Relaxed structures from a DFT study of an adlayer of atomic C on Si-terminated C54-TiSi2(111)

They can include metastable forms and reference structures, such as a clean host or a free molecule. Learned potentials proposed many of the starting structures, and made any amorphous part.

A slab (14 C, 48 Si and 24 Ti atoms), relaxed in rev-vdW-DF2 with the first 30 atoms held:
86
Lattice="11.8869 0 0 -3.2621 11.4608 0 0 0 20" pbc="T T F"
Si 0.07 2.651 6
Si 6.014 2.651 6
Si 2.945 6.471 6
Si 8.889 6.471 6
Si -0.123 10.292 6
Si 5.82 10.292 6
Si 3.042 1.896 6.934
Si 8.986 1.896 6.934
Si -0.026 5.716 6.934
Si 5.917 5.716 6.934
Si 2.849 9.536 6.934
Si 8.792 9.536 6.934
Ti 5.072 0.384 7.256
Ti 11.016 0.384 7.256
Ti 2.004 4.204 7.256
Ti 7.947 4.204 7.256
Ti -1.065 8.024 7.256
Ti 4.879 8.024 7.256
Ti -0.968 3.448 8.19
Ti 4.975 3.448 8.19
Ti 1.907 7.269 8.19
Ti 7.85 7.269 8.19
Ti -1.162 11.089 8.19
Ti 4.782 11.089 8.19
Si 1.062 1.936 8.512
Si 7.005 1.936 8.512
Si 3.937 5.757 8.512
Si 9.88 5.757 8.512
Si 0.868 9.577 8.512
Si 6.812 9.577 8.512
Si 9.88 1.242 9.431
Si 3.951 1.26 9.417
Si 0.895 5.024 9.388
Si 6.828 5.035 9.443
Si -2.101 8.825 9.425
Si 3.826 8.845 9.403
Si 8.66 11.035 9.618
Si 2.703 11.059 9.61
Si 2.863 3.506 9.738
Si 8.798 3.52 9.744
Si -0.116 7.294 9.676
Si 5.84 7.297 9.765
Si -0.079 2.606 10.594
Si 5.821 2.649 10.584
Si 2.937 6.657 10.615
Si -0.305 10.335 10.581
Si 5.632 10.267 10.572
Si 8.985 6.627 10.726
Ti -1.061 4.872 10.977
Ti 1.791 8.909 10.996
Ti 4.799 4.935 11.119
Ti 7.728 8.836 11.121
Ti 7.907 1.127 11.23
Ti 2.006 1.193 11.298
Ti 10.911 0.428 11.765
Ti 4.95 0.489 11.754
Ti 1.684 4.461 11.906
Ti -0.829 8.022 11.944
Ti 7.781 4.691 12.12
Ti 4.866 7.786 12.054
C 10.998 2.687 12.371
C 5.03 2.764 12.379
Si -2.219 10.127 12.374
Si 3.632 10.112 12.373
C -0.015 5.85 12.503
C 3.164 6.003 12.532
C 5.908 5.814 12.604
C 7.975 2.796 12.716
Si 1.491 6.885 12.833
C 0.743 0.328 12.906
C 6.654 0.334 12.896
C 2.023 2.839 12.947
C 6.828 8.486 13.04
Si 6.04 10.065 13.024
Si 10.019 6.112 13.052
C 1.072 8.546 13.14
Si 0.238 10.087 13.083
C 9.588 0.332 13.299
C 3.665 0.37 13.327
Si 3.604 2.148 13.343
Si 9.518 2.112 13.253
Si 6.486 2.06 13.403
Si 0.504 2.025 13.475
Si 7.205 6.808 13.453
Si 4.469 5.289 13.76
C 8.49 5.659 13.861

A slab (15 C, 48 Si and 24 Ti atoms), relaxed in rev-vdW-DF2 with the first 30 atoms held:
87
Lattice="11.8869 0 0 -3.2621 11.4608 0 0 0 20" pbc="T T F"
Si 0.07 2.651 6
Si 6.014 2.651 6
Si 2.945 6.471 6
Si 8.889 6.471 6
Si -0.123 10.292 6
Si 5.82 10.292 6
Si 3.042 1.896 6.934
Si 8.986 1.896 6.934
Si -0.026 5.716 6.934
Si 5.917 5.716 6.934
Si 2.849 9.536 6.934
Si 8.792 9.536 6.934
Ti 5.072 0.384 7.256
Ti 11.016 0.384 7.256
Ti 2.004 4.204 7.256
Ti 7.947 4.204 7.256
Ti -1.065 8.024 7.256
Ti 4.879 8.024 7.256
Ti -0.968 3.448 8.19
Ti 4.975 3.448 8.19
Ti 1.907 7.269 8.19
Ti 7.85 7.269 8.19
Ti -1.162 11.089 8.19
Ti 4.782 11.089 8.19
Si 1.062 1.936 8.512
Si 7.005 1.936 8.512
Si 3.937 5.757 8.512
Si 9.88 5.757 8.512
Si 0.868 9.577 8.512
Si 6.812 9.577 8.512
Si 9.868 1.231 9.432
Si 3.923 1.277 9.402
Si 0.915 5.006 9.419
Si 3.832 8.899 9.371
Si 6.824 5.003 9.488
Si -2.095 8.808 9.46
Si 5.817 7.228 9.636
Si 8.655 10.996 9.619
Si 2.703 11.078 9.618
Si -0.12 7.262 9.652
Si 2.907 3.536 9.796
Si 8.822 3.506 9.796
Si -0.308 10.272 10.536
Si -0.113 2.599 10.646
Si 5.836 2.704 10.65
Si 2.838 6.568 10.566
Si 5.637 10.195 10.58
Si 8.965 6.579 10.769
Ti 1.812 8.855 10.862
Ti -1.031 4.908 11.009
Ti 7.706 8.747 10.973
Ti 7.863 1.02 11.253
Ti 1.987 1.162 11.293
Ti 4.818 5.048 11.27
Ti 10.884 0.378 11.737
Ti 4.879 0.516 11.727
Ti 4.67 8.005 11.69
Ti -0.839 8.053 11.89
Ti 1.737 4.506 11.988
Ti 7.746 4.642 12.219
C 10.923 2.496 12.41
C 5.017 2.687 12.432
C 0.038 5.921 12.534
C 5.965 6.271 12.58
C 3.162 6.111 12.664
C 7.884 2.669 12.764
Si 1.515 7.019 12.784
C 0.667 0.088 12.857
C 6.472 0.077 12.905
C 1.909 2.746 12.896
Si -2.619 9.715 12.905
C 9.331 0.108 13.037
Si 10.104 6.179 13.126
C 1.392 8.818 13.147
Si 3.088 9.716 13.068
Si -0.001 10.073 13.077
C 3.504 0.347 13.208
Si 9.415 1.902 13.278
Si 3.528 2.129 13.341
Si 7.503 7.05 13.253
C 7.646 8.887 13.322
Si 6.039 9.77 13.332
Si 0.456 1.814 13.476
Si 6.416 1.847 13.454
C 4.549 8.712 13.667
C 8.525 5.671 13.817
Si 4.559 6.722 13.851

A slab (15 C, 48 Si and 24 Ti atoms), relaxed in rev-vdW-DF2 with the first 30 atoms held:
87
Lattice="11.8869 0 0 -3.2621 11.4608 0 0 0 20" pbc="T T F"
Si 0.07 2.651 6
Si 6.014 2.651 6
Si 2.945 6.471 6
Si 8.889 6.471 6
Si -0.123 10.292 6
Si 5.82 10.292 6
Si 3.042 1.896 6.934
Si 8.986 1.896 6.934
Si -0.026 5.716 6.934
Si 5.917 5.716 6.934
Si 2.849 9.536 6.934
Si 8.792 9.536 6.934
Ti 5.072 0.384 7.256
Ti 11.016 0.384 7.256
Ti 2.004 4.204 7.256
Ti 7.947 4.204 7.256
Ti -1.065 8.024 7.256
Ti 4.879 8.024 7.256
Ti -0.968 3.448 8.19
Ti 4.975 3.448 8.19
Ti 1.907 7.269 8.19
Ti 7.85 7.269 8.19
Ti -1.162 11.089 8.19
Ti 4.782 11.089 8.19
Si 1.062 1.936 8.512
Si 7.005 1.936 8.512
Si 3.937 5.757 8.512
Si 9.88 5.757 8.512
Si 0.868 9.577 8.512
Si 6.812 9.577 8.512
Si 3.958 1.263 9.415
Si 0.902 5.026 9.447
Si -2.121 8.825 9.439
Si 3.804 8.842 9.435
Si 9.944 1.198 9.476
Si 6.847 5.013 9.452
Si 2.714 11.039 9.632
Si 8.659 11.011 9.634
Si 2.859 3.505 9.747
Si 5.76 7.243 9.698
Si -0.129 7.276 9.668
Si 8.817 3.485 9.774
Si 5.842 2.63 10.521
Si 2.812 6.494 10.51
Si -0.301 10.284 10.502
Si 5.643 10.28 10.553
Si -0.068 2.612 10.685
Si 8.876 6.555 10.667
Ti 7.651 8.763 10.913
Ti -1.06 4.943 11.042
Ti 4.852 4.934 11.016
Ti 1.78 8.82 11.049
Ti 7.933 1.131 11.221
Ti 2.055 1.162 11.221
Ti 10.988 0.322 11.848
Ti 4.952 0.511 11.751
Ti -1.087 8.101 11.811
Ti 1.684 4.674 12.044
Ti 4.604 8.022 12.002
Ti 7.616 4.698 12.159
C 5.158 2.974 12.303
C 2.573 7.12 12.312
C 11.108 2.469 12.474
C 5.548 6.204 12.593
C 8.096 2.857 12.73
C -0.247 6.038 12.663
C 6.702 0.455 12.785
C 1.966 2.813 12.771
Si 3.196 10.134 12.791
Si 9.021 9.544 12.905
Si 9.786 6.218 13.046
C -2.313 11.403 12.989
Si 3.654 2.405 13.15
C 0.322 9.036 13.11
Si -0.506 10.659 13.097
Si 3.755 5.793 13.248
Si 0.948 7.355 13.224
C 9.615 0.264 13.333
C 3.752 0.64 13.344
Si 9.558 2.036 13.277
C 7.343 8.849 13.313
Si 6.542 2.166 13.359
Si 7.02 7.029 13.384
Si 0.655 1.787 13.518
Si 5.966 9.999 13.584
C 4.409 9.161 13.67
C 8.212 5.768 13.79

A slab (15 C, 48 Si and 24 Ti atoms), relaxed in rev-vdW-DF2 with the first 30 atoms held:
87
Lattice="11.8869 0 0 -3.2621 11.4608 0 0 0 20" pbc="T T F"
Si 0.07 2.651 6
Si 6.014 2.651 6
Si 2.945 6.471 6
Si 8.889 6.471 6
Si -0.123 10.292 6
Si 5.82 10.292 6
Si 3.042 1.896 6.934
Si 8.986 1.896 6.934
Si -0.026 5.716 6.934
Si 5.917 5.716 6.934
Si 2.849 9.536 6.934
Si 8.792 9.536 6.934
Ti 5.072 0.384 7.256
Ti 11.016 0.384 7.256
Ti 2.004 4.204 7.256
Ti 7.947 4.204 7.256
Ti -1.065 8.024 7.256
Ti 4.879 8.024 7.256
Ti -0.968 3.448 8.19
Ti 4.975 3.448 8.19
Ti 1.907 7.269 8.19
Ti 7.85 7.269 8.19
Ti -1.162 11.089 8.19
Ti 4.782 11.089 8.19
Si 1.062 1.936 8.512
Si 7.005 1.936 8.512
Si 3.937 5.757 8.512
Si 9.88 5.757 8.512
Si 0.868 9.577 8.512
Si 6.812 9.577 8.512
Si 9.869 1.231 9.432
Si 3.923 1.277 9.401
Si 0.914 5.005 9.419
Si 3.833 8.898 9.371
Si 6.823 5.004 9.487
Si -2.095 8.807 9.46
Si 5.818 7.229 9.637
Si 8.655 10.996 9.619
Si 2.703 11.078 9.618
Si -0.12 7.262 9.652
Si 2.907 3.536 9.796
Si 8.822 3.505 9.796
Si -0.307 10.272 10.536
Si -0.113 2.599 10.647
Si 5.835 2.704 10.649
Si 2.838 6.567 10.565
Si 5.637 10.196 10.581
Si 8.963 6.579 10.771
Ti 1.813 8.854 10.862
Ti -1.032 4.909 11.011
Ti 7.707 8.748 10.971
Ti 7.864 1.022 11.254
Ti 1.987 1.163 11.294
Ti 4.817 5.047 11.268
Ti 10.885 0.378 11.737
Ti 4.88 0.516 11.727
Ti 4.67 8.004 11.69
Ti -0.841 8.055 11.888
Ti 1.738 4.505 11.988
Ti 7.741 4.636 12.217
C 10.922 2.494 12.411
C 5.017 2.685 12.432
C 0.039 5.916 12.536
C 5.964 6.268 12.581
C 3.161 6.11 12.665
C 7.884 2.666 12.769
Si 1.514 7.02 12.779
C 0.668 0.087 12.856
C 6.472 0.075 12.905
C 1.908 2.745 12.896
Si -2.619 9.714 12.905
C 9.33 0.105 13.035
Si 10.111 6.189 13.134
C 1.392 8.818 13.147
Si 3.089 9.714 13.069
Si -0.001 10.072 13.076
C 3.504 0.346 13.208
Si 7.507 7.047 13.242
Si 9.416 1.899 13.282
Si 3.528 2.129 13.342
C 7.647 8.885 13.322
Si 6.04 9.767 13.332
Si 0.456 1.812 13.478
Si 6.415 1.844 13.456
C 4.549 8.709 13.667
C 8.53 5.666 13.807
Si 4.559 6.719 13.851

A slab (15 C, 48 Si and 24 Ti atoms), relaxed in rev-vdW-DF2 with the first 30 atoms held:
87
Lattice="11.8869 0 0 -3.2621 11.4608 0 0 0 20" pbc="T T F"
Si 0.07 2.651 6
Si 6.014 2.651 6
Si 2.945 6.471 6
Si 8.889 6.471 6
Si -0.123 10.292 6
Si 5.82 10.292 6
Si 3.042 1.896 6.934
Si 8.986 1.896 6.934
Si -0.026 5.716 6.934
Si 5.917 5.716 6.934
Si 2.849 9.536 6.934
Si 8.792 9.536 6.934
Ti 5.072 0.384 7.256
Ti 11.016 0.384 7.256
Ti 2.004 4.204 7.256
Ti 7.947 4.204 7.256
Ti -1.065 8.024 7.256
Ti 4.879 8.024 7.256
Ti -0.968 3.448 8.19
Ti 4.975 3.448 8.19
Ti 1.907 7.269 8.19
Ti 7.85 7.269 8.19
Ti -1.162 11.089 8.19
Ti 4.782 11.089 8.19
Si 1.062 1.936 8.512
Si 7.005 1.936 8.512
Si 3.937 5.757 8.512
Si 9.88 5.757 8.512
Si 0.868 9.577 8.512
Si 6.812 9.577 8.512
Si 3.987 1.259 9.373
Si 0.853 5.008 9.433
Si 3.811 8.857 9.421
Si 9.861 1.229 9.459
Si 6.809 5.025 9.494
Si -2.107 8.85 9.457
Si 8.655 11.037 9.63
Si -0.145 7.295 9.703
Si 5.772 7.267 9.725
Si 2.706 11.073 9.677
Si 2.848 3.43 9.758
Si 8.832 3.552 9.839
Si 5.939 2.714 10.474
Si 2.662 6.341 10.495
Si -0.268 10.32 10.496
Si 5.653 10.265 10.538
Si -0.123 2.594 10.556
Si 8.906 6.609 10.668
Ti 7.684 8.79 10.947
Ti 1.995 1.132 11.049
Ti 1.798 8.762 10.956
Ti -1.062 5.002 11.114
Ti 7.938 1.07 11.325
Ti 4.753 4.928 11.263
Ti 10.988 0.441 11.801
Ti 4.871 0.626 11.764
Ti -0.929 8.261 11.898
Ti 1.542 4.227 11.998
Ti 4.62 8.12 11.951
C 5.178 2.854 12.153
Ti 7.632 4.85 12.249
C 2.719 7.171 12.188
C -0.773 2.737 12.365
C 7.995 2.891 12.688
C 5.633 6.24 12.692
C -0.239 6.298 12.704
Si 3.45 2.653 12.805
C 0.863 0.161 12.858
C 6.496 0.364 12.892
Si 9.051 9.72 12.911
C 3.193 4.457 13.042
Si -0.559 10.751 13.025
C 9.471 0.419 13.15
Si 9.798 6.36 13.056
C 1.007 9.33 13.111
Si 2.847 10.033 13.088
C 3.49 0.901 13.228
Si 9.554 2.21 13.211
Si 1.173 7.422 13.211
Si 0.772 2.004 13.302
C 7.35 9.012 13.306
Si 6.469 2.133 13.377
Si 7.06 7.181 13.441
Si 5.898 10.137 13.449
Si 3.935 6.038 13.61
C 4.375 9.201 13.615
C 8.265 5.942 13.874

A slab (16 C, 48 Si and 24 Ti atoms), relaxed in rev-vdW-DF2 with the first 30 atoms held:
88
Lattice="11.8869 0 0 -3.2621 11.4608 0 0 0 20" pbc="T T F"
Si 0.07 2.651 6
Si 6.014 2.651 6
Si 2.945 6.471 6
Si 8.889 6.471 6
Si -0.123 10.292 6
Si 5.82 10.292 6
Si 3.042 1.896 6.934
Si 8.986 1.896 6.934
Si -0.026 5.716 6.934
Si 5.917 5.716 6.934
Si 2.849 9.536 6.934
Si 8.792 9.536 6.934
Ti 5.072 0.384 7.256
Ti 11.016 0.384 7.256
Ti 2.004 4.204 7.256
Ti 7.947 4.204 7.256
Ti -1.065 8.024 7.256
Ti 4.879 8.024 7.256
Ti -0.968 3.448 8.19
Ti 4.975 3.448 8.19
Ti 1.907 7.269 8.19
Ti 7.85 7.269 8.19
Ti -1.162 11.089 8.19
Ti 4.782 11.089 8.19
Si 1.062 1.936 8.512
Si 7.005 1.936 8.512
Si 3.937 5.757 8.512
Si 9.88 5.757 8.512
Si 0.868 9.577 8.512
Si 6.812 9.577 8.512
Si 3.899 1.274 9.423
Si 9.844 1.273 9.423
Si -2.146 8.826 9.444
Si 3.797 8.827 9.444
Si 0.924 5.021 9.454
Si 6.867 5.02 9.455
Si 2.716 11.018 9.641
Si 8.66 11.017 9.641
Si -0.113 7.248 9.683
Si 5.83 7.248 9.684
Si 2.884 3.548 9.783
Si 8.829 3.547 9.784
Si -0.318 10.207 10.518
Si 5.626 10.207 10.519
Si -0.136 2.629 10.584
Si 5.808 2.631 10.584
Si 2.928 6.606 10.585
Si 8.873 6.605 10.585
Ti 1.744 8.8 10.995
Ti 7.688 8.799 10.995
Ti -1.053 4.965 11.053
Ti 4.89 4.966 11.053
Ti 1.906 1.047 11.241
Ti 7.851 1.048 11.237
Ti 4.901 0.468 11.718
Ti 10.847 0.466 11.718
Ti -1.122 8.002 11.892
Ti 4.82 8.002 11.893
Ti 1.811 4.877 12.199
Ti 7.755 4.878 12.199
C 4.959 2.775 12.34
C 10.903 2.774 12.34
C 1.892 2.874 12.619
C 7.837 2.874 12.614
C -0.068 6.16 12.689
C 5.875 6.158 12.69
C 0.504 0.286 12.98
C 6.447 0.287 12.978
C 3.35 0.384 13.018
C 9.294 0.382 13.018
Si 3.44 2.172 13.161
Si 9.383 2.17 13.159
Si 4.168 5.656 13.3
Si 10.112 5.658 13.298
C 1.555 9.046 13.265
C 7.498 9.045 13.265
Si -2.813 9.967 13.289
Si 3.131 9.968 13.289
Si 0.052 10.076 13.314
Si 5.995 10.075 13.316
Si 0.442 2.068 13.353
Si 6.386 2.069 13.351
Si 1.338 7.184 13.422
Si 7.281 7.183 13.424
C -1.355 9.027 13.58
C 4.587 9.027 13.58
C 2.551 5.987 13.883
C 8.495 5.987 13.883

A slab (48 Si and 24 Ti atoms), relaxed in rev-vdW-DF2 with the first 30 atoms held:
72
Lattice="11.8869 0 0 -3.2621 11.4608 0 0 0 20" pbc="T T F"
Si 0.07 2.651 6
Si 6.014 2.651 6
Si 2.945 6.471 6
Si 8.889 6.471 6
Si -0.123 10.292 6
Si 5.82 10.292 6
Si 3.042 1.896 6.934
Si 8.986 1.896 6.934
Si -0.026 5.716 6.934
Si 5.917 5.716 6.934
Si 2.849 9.536 6.934
Si 8.792 9.536 6.934
Ti 5.072 0.384 7.256
Ti 11.016 0.384 7.256
Ti 2.004 4.204 7.256
Ti 7.947 4.204 7.256
Ti -1.065 8.024 7.256
Ti 4.879 8.024 7.256
Ti -0.968 3.448 8.19
Ti 4.975 3.448 8.19
Ti 1.907 7.269 8.19
Ti 7.85 7.269 8.19
Ti -1.162 11.089 8.19
Ti 4.782 11.089 8.19
Si 1.062 1.936 8.512
Si 7.005 1.936 8.512
Si 3.937 5.757 8.512
Si 9.88 5.757 8.512
Si 0.868 9.577 8.512
Si 6.812 9.577 8.512
Si 3.997 1.211 9.458
Si 9.941 1.211 9.458
Si 0.929 5.032 9.458
Si 6.872 5.031 9.458
Si -2.14 8.851 9.458
Si 3.804 8.852 9.458
Si 2.92 3.453 9.735
Si 8.864 3.453 9.735
Si -0.148 7.273 9.735
Si 5.795 7.274 9.735
Si 2.726 11.093 9.735
Si 8.67 11.094 9.735
Si -0.049 2.703 10.538
Si 5.894 2.703 10.538
Si 2.827 6.524 10.538
Si 8.769 6.523 10.538
Si -0.242 10.344 10.537
Si 5.701 10.344 10.538
Ti 1.992 1.184 11.128
Ti 7.935 1.185 11.128
Ti -1.077 5.004 11.129
Ti 4.868 5.004 11.129
Ti 1.798 8.825 11.128
Ti 7.742 8.825 11.129
Ti 4.925 0.45 11.899
Ti 10.869 0.45 11.9
Ti 1.857 4.27 11.899
Ti 7.8 4.27 11.899
Ti -1.211 8.091 11.899
Ti 4.731 8.09 11.899
Si 3.807 2.752 12.262
Si 9.751 2.751 12.261
Si 0.738 6.571 12.261
Si 6.682 6.572 12.262
Si -2.33 10.392 12.261
Si 3.614 10.392 12.261
Si 0.199 2.607 12.897
Si 6.142 2.607 12.896
Si 3.074 6.426 12.897
Si 9.017 6.428 12.896
Si 0.005 10.247 12.896
Si 5.948 10.247 12.897
